Relaxed structures from a DFT study of interstitial H in amorphous InGaZnO4 (cooled at 270 K/ps)

They can include metastable forms and reference structures, such as a clean host or a free molecule. Learned potentials proposed many of the starting structures, and made any amorphous part.

A periodic cell (24 Ga, 1 H, 24 In, 96 O and 24 Zn atoms, charge -1), relaxed in HSE06:
169
Lattice="12.8965 0 0 0 12.8965 0 0 0 12.8965" pbc="T T T"
O 12.304 7.096 0.028
Zn 10.467 7.744 0.022
In 0.452 8.888 0.041
In 8.639 0.387 0.128
O 0.581 0.565 0.088
In 6.327 8.13 0.067
In 0.016 2.547 0.213
O 6.322 2.537 0.221
O 0.611 4.623 0.178
Zn 5.481 4.403 0.401
In 3.494 10.802 0.403
Ga 3.096 7.335 0.528
O 6.904 5.772 0.641
O 10.529 9.558 0.76
Zn 8.595 9.965 0.828
Ga 0.336 11.897 0.915
H 4.367 12.282 0.886
O 5.393 9.958 0.983
O 9.918 5.99 1.091
In 11.891 5.352 1.238
O 4.742 7.389 1.231
O 8.816 1.984 1.416
Zn 3.435 2.023 1.454
O 7.728 8.413 1.547
O 11.521 3.316 1.598
O 1.904 11.329 1.648
O 8.441 11.713 1.625
O 4.085 3.996 1.669
In 2.119 4.687 1.72
In 6.203 11.825 1.709
O 1.56 2.592 1.839
O 1.82 6.734 1.763
O 4.979 1.031 2.044
In 6.833 2.178 2.206
O 11.99 11.665 2.206
O 12.887 9.05 2.331
Ga 10.183 2.523 2.494
Zn 6.724 5.81 2.526
Ga 11.182 9.919 2.539
Zn 4.839 8.848 2.587
Zn 10.028 6.8 2.953
Zn 1.47 10.182 3.107
O 7.051 0.365 3.227
O 11.913 6.082 3.216
Zn 0.59 7.363 3.174
O 10.564 0.9 3.377
O 6.699 3.834 3.427
Zn 7.942 8.468 3.421
O 10.055 8.666 3.446
O 3.104 9.151 3.366
O 5.133 5.968 3.603
O 8.255 6.407 3.607
O 5.305 11.23 3.58
In 8.826 12.37 3.739
O 2.144 4.551 3.834
In 4.508 4 3.859
Ga 11.905 12.538 3.936
O 3.477 2.119 3.967
In 1.354 2.329 3.955
O 9.722 3.508 4.01
O 0.805 0.184 4.061
In 4.833 0.36 4.055
O 10.617 11.124 4.105
O 5.999 8.564 4.315
O 8.018 10.388 4.319
O 12.376 2.99 4.684
Zn 11.622 4.807 4.696
In 8.209 4.745 4.886
Ga 6.269 10.363 4.89
O 1.325 7.649 5.047
Ga 5.587 6.884 5.097
Ga 2.996 8.677 5.075
O 0.967 10.409 5.119
O 5.649 1.746 5.409
In 10.479 1.9 5.355
In 9.722 9.74 5.447
O 8.69 0.822 5.513
Ga 1.605 12.177 5.473
O 3.413 12.539 5.474
In 2.265 5.569 5.607
O 3.851 7.11 5.719
O 11.63 0.154 5.813
Zn 3.756 2.186 5.982
O 3.987 4.215 6.009
O 10.183 5.492 5.957
O 6.871 6.026 6.04
O 11.495 8.598 5.971
O 1.63 2.331 6.128
Ga 0.391 8.916 6.139
Ga 7.255 1.697 6.259
O 0.163 5.095 6.302
O 8.929 8.076 6.525
O 6.115 11.073 6.528
Ga 0.041 3.213 6.596
O 3.407 9.587 6.587
O 7.948 3.454 6.651
Ga 10.513 7.159 6.684
Zn 4.208 11.367 6.852
O 11.114 2.935 7.007
O 9.303 11.063 7.004
O 1.3 12.502 7.243
Zn 3.988 7.911 7.532
In 10.979 12.071 7.466
Zn 6.735 4.814 7.623
O 2.397 5.588 7.697
Ga 7.702 7.409 7.726
Zn 7.541 11.733 7.678
O 6.829 0.861 7.833
O 5.924 7.943 7.813
Zn 1.902 1.349 7.885
Ga 3.724 4.234 7.946
In 9.759 4.293 7.85
O 0.788 8.282 7.861
O 3.799 2.197 7.998
In 0.411 6.189 8.105
O 8.347 5.746 8.328
O 11.3 6.96 8.337
O 12.258 10.688 8.434
O 0.551 2.807 8.485
O 5.206 5.011 8.643
O 4.241 12.414 8.573
Ga 5.232 1.088 8.69
Ga 0.954 11.552 8.771
O 10.649 0.417 9.085
O 7.796 8.55 9.264
In 11.975 8.756 9.303
O 2.291 10.448 9.31
O 3.775 7.765 9.425
O 10.501 3.407 9.552
Ga 5.86 8.527 9.603
O 7.925 11.832 9.58
O 0.834 0.232 9.74
In 12.063 1.796 9.828
O 3.054 4.108 9.813
Zn 2.107 8.573 9.751
Ga 1.278 3.822 9.914
Ga 3.864 11.203 9.89
O 0.343 5.355 9.99
Ga 9.2 0.056 10.165
O 5.367 10.22 10.189
O 5.524 1.722 10.387
In 4.376 5.978 10.468
O 0.53 8.225 10.744
Ga 8.787 8.639 10.74
O 10.51 9.293 10.654
Zn 4.093 2.985 10.97
O 8.535 1.578 11.076
O 0.946 2.514 11.13
O 5.84 7.423 11.091
Zn 6.888 11.167 11.067
Ga 9.779 3.009 11.172
Zn 6.922 3.02 11.291
O 5.351 4.396 11.405
In 1.957 0.606 11.465
O 3.306 11.912 11.476
O 8.537 4.177 11.733
Zn 0.817 6.228 11.653
O 11.257 2.156 11.794
O 9.069 7.134 11.75
O 9.83 12.21 11.761
O 7.755 9.631 11.94
O 2.81 6.25 11.963
Zn 10.939 10.709 11.972
Zn 5.297 0.943 12.347
O 3.486 1.74 12.348
O 12.817 10.775 12.388
O 6.684 12.505 12.557
Ga 8.532 5.68 12.733
O 2.518 9.008 12.878

A periodic cell (24 Ga, 1 H, 24 In, 96 O and 24 Zn atoms, charge -1), relaxed in r2SCAN:
169
Lattice="12.8965 0 0 0 12.8965 0 0 0 12.8965" pbc="T T T"
Zn 10.435 7.669 0.014
In 0.362 8.964 0.045
In 8.441 0.503 0.094
O 0.622 0.612 0.069
Ga 8.422 5.634 0.072
O 12.319 7.121 0.086
In 0.005 2.595 0.195
O 0.658 4.678 0.173
O 6.318 2.01 0.345
Zn 5.513 4.057 0.501
Ga 3.072 7.462 0.545
In 3.647 10.765 0.484
O 10.485 9.537 0.714
Zn 8.651 10.142 0.748
Ga 0.303 11.928 0.837
O 7.479 6.989 0.921
O 9.972 5.969 1.172
O 4.689 7.918 1.209
O 7.22 4.484 1.328
In 11.95 5.404 1.307
H 5.236 1.015 1.437
Zn 3.244 1.962 1.41
O 9.005 2.031 1.388
O 1.889 11.283 1.511
O 8.532 11.883 1.627
O 11.663 3.369 1.697
O 4.084 3.846 1.725
In 2.174 4.729 1.702
O 6.951 9.553 1.714
In 6.292 11.636 1.693
O 4.48 0.463 1.75
O 1.888 6.804 1.828
O 1.495 2.633 1.853
O 11.993 11.705 2.164
In 7.202 2.555 2.273
O 12.846 9.097 2.316
Zn 6.7 6.018 2.399
Ga 10.314 2.563 2.53
Ga 11.128 9.978 2.506
Zn 4.849 9.145 2.737
O 6.831 0.522 3.01
Zn 10.002 6.805 3.003
Zn 1.422 10.278 3.086
Zn 0.588 7.438 3.183
Zn 7.863 8.569 3.198
O 11.925 6.161 3.292
O 9.878 8.732 3.299
O 10.582 0.933 3.423
O 3.048 9.255 3.423
O 5.185 5.954 3.554
O 5.313 11.139 3.57
O 8.202 6.532 3.653
In 8.742 12.513 3.681
O 2.207 4.526 3.831
O 3.526 2.046 3.9
In 4.534 3.978 3.906
Ga 11.892 12.538 3.942
O 0.798 0.181 4.044
In 4.809 0.301 4.011
In 1.354 2.326 3.957
O 6.639 3.531 4.011
O 9.7 3.544 4
O 10.621 11.132 4.067
O 8 10.575 4.326
O 6.044 8.592 4.353
O 12.377 3.028 4.713
Zn 11.64 4.855 4.736
In 8.171 4.814 4.909
O 1.3 7.664 5.043
Ga 6.3 10.372 4.966
Ga 5.594 6.906 5.071
Ga 2.958 8.716 5.123
O 0.855 10.438 5.075
O 8.593 0.916 5.399
In 10.447 1.937 5.395
In 9.654 9.794 5.409
O 3.389 12.393 5.396
Ga 1.576 12.159 5.472
O 5.504 1.441 5.634
In 2.275 5.605 5.588
O 3.849 7.132 5.663
O 11.627 0.187 5.836
O 10.173 5.522 5.949
O 11.413 8.599 5.853
Zn 3.705 2.14 6.005
O 3.952 4.18 6.046
O 1.638 2.249 6.127
O 6.832 6.069 6.107
Ga 0.304 8.936 6.081
Ga 7.188 1.779 6.239
O 0.238 5.09 6.332
O 8.872 8.136 6.523
Ga 0.064 3.206 6.609
O 6.091 11.066 6.597
O 7.954 3.483 6.699
Ga 10.454 7.208 6.687
O 3.309 9.554 6.691
Zn 4.161 11.322 6.866
O 9.303 11.14 6.984
O 11.127 2.955 7.054
O 1.37 12.432 7.267
In 11.014 12.081 7.505
Zn 3.795 7.788 7.622
Zn 7.55 11.815 7.644
Zn 6.771 4.792 7.69
O 2.52 5.774 7.704
Ga 7.6 7.419 7.668
O 5.797 7.927 7.798
O 0.702 8.355 7.791
O 6.92 0.937 7.877
In 9.791 4.374 7.882
Zn 1.901 1.307 7.956
Ga 3.749 4.274 7.964
O 3.777 2.212 8.056
In 0.465 6.272 8.102
O 8.348 5.804 8.332
O 11.288 6.941 8.31
O 0.581 2.85 8.479
O 12.275 10.735 8.522
Ga 5.258 1.095 8.629
O 4.272 12.402 8.57
O 5.25 4.965 8.73
Ga 1.017 11.513 8.822
O 10.66 0.458 9.119
O 7.736 8.518 9.258
In 12.019 8.754 9.303
O 7.941 11.858 9.536
O 10.496 3.487 9.607
O 3.764 7.776 9.564
Ga 5.785 8.473 9.585
O 2.317 10.491 9.599
O 0.916 0.28 9.692
In 12.027 1.891 9.832
O 3.068 4.173 9.838
Ga 1.284 3.872 9.918
O 0.379 5.42 9.99
Ga 3.95 11.261 9.965
Ga 9.19 0.091 10.171
O 5.377 10.165 10.269
O 5.51 1.677 10.375
Zn 2.326 8.687 10.421
In 4.412 5.936 10.563
O 10.474 9.261 10.588
Ga 8.815 8.406 10.69
O 0.515 8.204 10.791
Zn 4.108 2.976 10.917
Zn 7.004 11.057 10.977
O 8.508 1.629 11.064
O 0.904 2.558 11.111
O 5.885 7.369 11.095
Ga 9.737 3.114 11.227
In 1.984 0.654 11.431
Zn 6.9 2.907 11.391
O 5.396 4.314 11.546
O 3.587 12.121 11.582
Zn 0.816 6.261 11.686
O 9.201 6.924 11.672
O 11.212 2.22 11.831
O 8.419 4.196 11.797
O 9.697 12.208 11.787
O 7.857 9.54 11.925
Zn 10.843 10.713 11.864
Zn 5.158 0.645 12.085
O 2.867 6.232 12.082
O 3.467 1.826 12.33
O 12.723 10.836 12.301
O 6.617 12.273 12.513
O 2.461 9.037 12.598
In 6.319 8.339 12.867

A periodic cell (24 Ga, 1 H, 24 In, 96 O and 24 Zn atoms, charge -1), relaxed in HSE06:
169
Lattice="12.8965 0 0 0 12.8965 0 0 0 12.8965" pbc="T T T"
Zn 10.452 7.662 0.008
In 0.369 8.958 0.033
In 8.467 0.475 0.107
O 0.606 0.613 0.065
Ga 8.421 5.638 0.069
O 12.335 7.116 0.086
In 0 2.594 0.192
O 0.658 4.668 0.198
O 6.264 2.042 0.355
Zn 5.485 4.071 0.507
Ga 3.072 7.457 0.528
In 3.644 10.777 0.486
O 10.481 9.532 0.721
Zn 8.645 10.123 0.77
Ga 0.308 11.931 0.848
O 7.478 6.981 0.925
O 9.977 5.972 1.16
O 4.686 7.924 1.181
O 7.213 4.477 1.308
In 11.937 5.388 1.294
Zn 3.23 1.979 1.402
O 8.986 2.004 1.399
H 5.221 1.018 1.455
O 1.898 11.301 1.513
O 8.527 11.87 1.638
O 11.626 3.358 1.662
O 4.053 3.865 1.734
In 2.146 4.718 1.745
O 6.944 9.545 1.726
In 6.287 11.628 1.694
O 4.461 0.483 1.772
O 1.905 6.787 1.816
O 1.475 2.629 1.879
O 12.007 11.699 2.177
In 7.186 2.552 2.252
O 12.854 9.091 2.305
Zn 6.718 5.991 2.411
Ga 10.302 2.552 2.53
Ga 11.138 9.972 2.507
Zn 4.865 9.127 2.729
O 6.83 0.522 2.989
Zn 10.008 6.804 2.996
Zn 1.439 10.26 3.069
Zn 0.592 7.423 3.164
Zn 7.871 8.565 3.218
O 11.93 6.139 3.271
O 9.881 8.729 3.297
O 10.576 0.923 3.422
O 3.068 9.248 3.42
O 5.182 5.956 3.553
O 5.332 11.157 3.578
O 8.214 6.511 3.654
In 8.73 12.514 3.679
O 3.524 2.061 3.918
In 4.528 3.987 3.907
O 2.201 4.533 3.856
In 4.81 0.311 4.003
In 1.357 2.314 3.979
O 6.63 3.549 3.968
O 9.694 3.528 4
Ga 11.887 12.533 3.951
O 0.788 0.179 4.073
O 10.63 11.12 4.065
O 8.016 10.581 4.344
O 6.053 8.592 4.358
O 12.38 3.022 4.71
Zn 11.645 4.855 4.744
In 8.162 4.8 4.9
O 1.307 7.656 5.029
Ga 6.311 10.375 4.961
Ga 5.589 6.904 5.066
Ga 2.955 8.71 5.114
O 0.883 10.416 5.072
O 8.594 0.917 5.388
In 10.448 1.926 5.384
In 9.67 9.806 5.419
O 3.396 12.403 5.387
Ga 1.59 12.138 5.47
O 5.521 1.446 5.608
In 2.281 5.599 5.607
O 3.85 7.134 5.679
O 11.6 0.176 5.844
O 11.415 8.595 5.847
Zn 3.721 2.149 6.004
O 3.967 4.184 6.044
O 10.17 5.526 5.954
O 1.631 2.27 6.141
O 6.833 6.068 6.085
Ga 0.306 8.918 6.066
Ga 7.192 1.767 6.241
O 0.223 5.095 6.333
O 8.885 8.149 6.531
Ga 0.051 3.215 6.606
O 6.109 11.055 6.596
O 7.938 3.482 6.687
Ga 10.458 7.208 6.689
O 3.331 9.571 6.662
Zn 4.185 11.342 6.856
O 11.109 2.961 7.028
O 9.33 11.138 6.998
O 1.372 12.422 7.257
In 11.026 12.084 7.524
Zn 3.839 7.859 7.611
Zn 6.749 4.829 7.671
O 2.481 5.713 7.702
Ga 7.627 7.438 7.684
Zn 7.563 11.802 7.658
O 5.83 7.932 7.815
O 0.703 8.343 7.775
O 6.908 0.934 7.873
Zn 1.885 1.308 7.949
In 9.753 4.349 7.851
O 3.781 2.205 8.048
Ga 3.738 4.261 7.966
In 0.454 6.269 8.101
O 8.35 5.805 8.31
O 11.299 6.976 8.308
O 0.547 2.848 8.481
O 12.289 10.743 8.534
Ga 5.256 1.096 8.641
O 4.29 12.398 8.579
O 5.233 4.959 8.73
Ga 1.036 11.515 8.819
O 10.676 0.454 9.137
O 7.748 8.519 9.277
In 12.031 8.764 9.299
O 3.773 7.776 9.544
O 10.445 3.469 9.575
Ga 5.8 8.479 9.599
O 2.331 10.49 9.595
O 7.952 11.87 9.553
O 0.957 0.281 9.681
In 12.007 1.918 9.829
O 3.058 4.154 9.835
Ga 1.278 3.865 9.909
O 0.376 5.412 9.981
Ga 3.953 11.266 9.972
Ga 9.201 0.096 10.188
O 5.382 10.173 10.269
O 5.506 1.681 10.382
Zn 2.334 8.683 10.417
In 4.412 5.941 10.544
O 10.488 9.26 10.588
Ga 8.828 8.42 10.703
O 0.516 8.216 10.782
Zn 4.11 2.983 10.929
Zn 7.005 11.065 10.991
O 8.511 1.619 11.092
O 0.886 2.557 11.104
O 5.868 7.378 11.101
Ga 9.719 3.118 11.212
In 1.97 0.657 11.435
Zn 6.891 2.912 11.42
O 5.377 4.334 11.551
O 3.577 12.126 11.582
Zn 0.815 6.254 11.678
O 9.198 6.934 11.677
O 11.214 2.261 11.809
O 8.416 4.203 11.793
O 9.719 12.212 11.796
O 7.852 9.539 11.936
Zn 10.852 10.704 11.874
O 2.857 6.272 12.033
Zn 5.15 0.654 12.096
O 3.441 1.826 12.324
O 12.726 10.828 12.328
O 6.631 12.294 12.531
O 2.456 9.045 12.614
In 6.329 8.324 12.872

A periodic cell (24 Ga, 24 In, 96 O and 24 Zn atoms), relaxed in r2SCAN:
168
Lattice="12.8965 0 0 0 12.8965 0 0 0 12.8965" pbc="T T T"
In 8.405 0.508 0.092
O 0.659 0.602 0.145
O 0.612 4.819 0.106
Ga 8.317 5.548 0.128
O 12.122 7.146 0.129
In 0.299 8.936 0.133
In 0.065 2.64 0.184
Zn 10.25 7.712 0.193
O 6.548 1.729 0.275
In 3.397 10.772 0.435
Zn 5.417 4.959 0.486
Ga 3.164 7.626 0.62
Zn 8.671 10.289 0.63
O 6.785 6.606 0.72
O 10.46 9.568 0.748
Ga 0.184 11.909 0.803
O 4.518 8.919 0.999
O 7.27 4.367 1.324
In 11.854 5.387 1.328
O 9.827 6.008 1.272
Zn 3.419 2.071 1.449
O 4.468 12.307 1.369
O 8.968 1.957 1.506
In 2.321 4.854 1.543
O 1.663 11.012 1.472
O 1.557 2.797 1.739
O 11.63 3.36 1.658
O 4.25 3.932 1.688
O 7.084 9.506 1.695
O 8.586 11.922 1.688
O 1.928 6.924 1.824
In 6.415 11.634 1.783
In 7.052 2.487 2.183
O 11.916 11.715 2.158
O 12.762 9.042 2.373
Ga 10.292 2.566 2.549
Ga 11.082 9.994 2.544
Zn 6.814 5.812 2.553
Zn 4.859 9.23 2.923
O 6.728 0.498 3.044
Zn 10.045 6.815 3.132
Zn 0.588 7.4 3.217
Zn 1.341 10.203 3.175
O 11.93 6.126 3.308
Zn 7.884 8.62 3.285
O 3.592 1.865 3.417
O 9.882 8.734 3.369
O 10.593 0.952 3.475
O 3.024 9.228 3.482
O 5.172 5.988 3.554
O 8.209 6.549 3.679
O 5.372 11.045 3.658
In 8.757 12.546 3.715
In 1.411 2.322 3.827
O 2.334 4.494 3.765
In 4.752 0.179 3.946
In 4.565 3.943 3.868
Ga 11.897 12.553 3.943
O 0.815 0.157 4
O 6.677 3.571 3.957
O 9.809 3.583 4.052
O 10.63 11.147 4.111
O 6.07 8.567 4.428
O 8.013 10.579 4.375
O 12.463 2.96 4.683
Zn 11.643 4.764 4.721
In 8.217 4.779 4.941
Ga 5.59 6.865 5.107
O 1.296 7.632 5.074
Ga 6.349 10.337 5.086
O 0.845 10.437 5.125
Ga 2.95 8.653 5.176
O 8.567 0.926 5.409
In 10.455 1.923 5.433
O 3.372 12.392 5.412
O 5.449 1.488 5.477
In 9.682 9.814 5.457
Ga 1.547 12.188 5.484
In 2.336 5.497 5.583
O 3.847 7.079 5.743
O 11.667 0.193 5.854
O 10.187 5.513 5.939
O 11.424 8.605 5.911
O 1.76 2.183 6.014
O 4.03 4.106 6.015
Zn 3.744 2.089 6.07
O 6.859 6.052 6.131
Ga 0.319 8.916 6.112
Ga 7.115 1.78 6.194
O 0.271 5.029 6.26
O 8.873 8.121 6.501
Ga 0.164 3.135 6.551
O 7.962 3.437 6.678
Ga 10.452 7.193 6.675
O 3.325 9.527 6.72
O 6.086 11.058 6.685
Zn 4.144 11.315 6.882
O 11.211 2.963 7.042
O 9.324 11.176 6.999
O 1.334 12.434 7.284
In 11.058 12.078 7.519
Ga 7.606 7.348 7.62
Zn 7.577 11.877 7.638
Zn 6.834 4.703 7.709
O 2.481 5.536 7.715
Zn 3.812 7.798 7.686
O 6.809 0.93 7.82
O 5.803 7.915 7.801
O 0.711 8.274 7.809
In 9.898 4.403 7.898
Zn 1.971 1.244 8.004
Ga 3.805 4.203 8.004
In 0.465 6.185 8.04
O 3.792 2.208 8.108
O 8.388 5.765 8.329
O 11.282 6.849 8.291
O 0.699 2.801 8.445
O 12.29 10.687 8.515
O 4.174 12.403 8.584
O 5.303 4.946 8.708
Ga 5.24 1.054 8.755
Ga 1.021 11.482 8.841
O 10.752 0.434 9.156
O 7.804 8.477 9.201
In 11.993 8.702 9.254
Ga 5.901 8.514 9.543
O 2.299 10.378 9.54
O 8.01 11.894 9.508
O 10.58 3.488 9.604
O 3.636 7.588 9.595
O 0.986 0.233 9.741
In 12.111 1.897 9.823
Ga 1.411 3.844 9.905
O 0.364 5.311 9.921
Ga 3.906 11.191 9.931
O 3.188 4.154 9.989
Ga 9.268 0.085 10.201
O 5.395 10.172 10.193
Zn 2.215 8.58 10.366
O 5.468 1.518 10.506
In 4.558 5.892 10.569
O 10.466 9.182 10.563
Ga 8.811 8.354 10.682
O 0.402 8.09 10.793
Zn 7.036 11.073 10.893
O 8.584 1.618 11.05
O 1.008 2.542 11.119
Zn 4.216 2.914 11.108
O 5.895 7.46 11.05
Ga 9.795 3.089 11.212
In 2.022 0.63 11.5
Zn 6.937 2.881 11.587
O 5.527 4.275 11.581
Zn 0.201 6.236 11.563
O 3.508 11.962 11.575
O 11.3 2.224 11.81
O 8.502 4.176 11.803
Zn 10.835 10.655 11.796
O 9.694 12.16 11.826
O 9.011 6.972 11.852
O 7.884 9.542 11.864
O 12.691 10.788 12.264
Zn 5.177 0.461 12.404
O 3.532 1.706 12.479
O 2.354 8.948 12.465
O 6.68 12.016 12.539
O 3.689 6.074 12.722
In 6.365 8.414 12.841
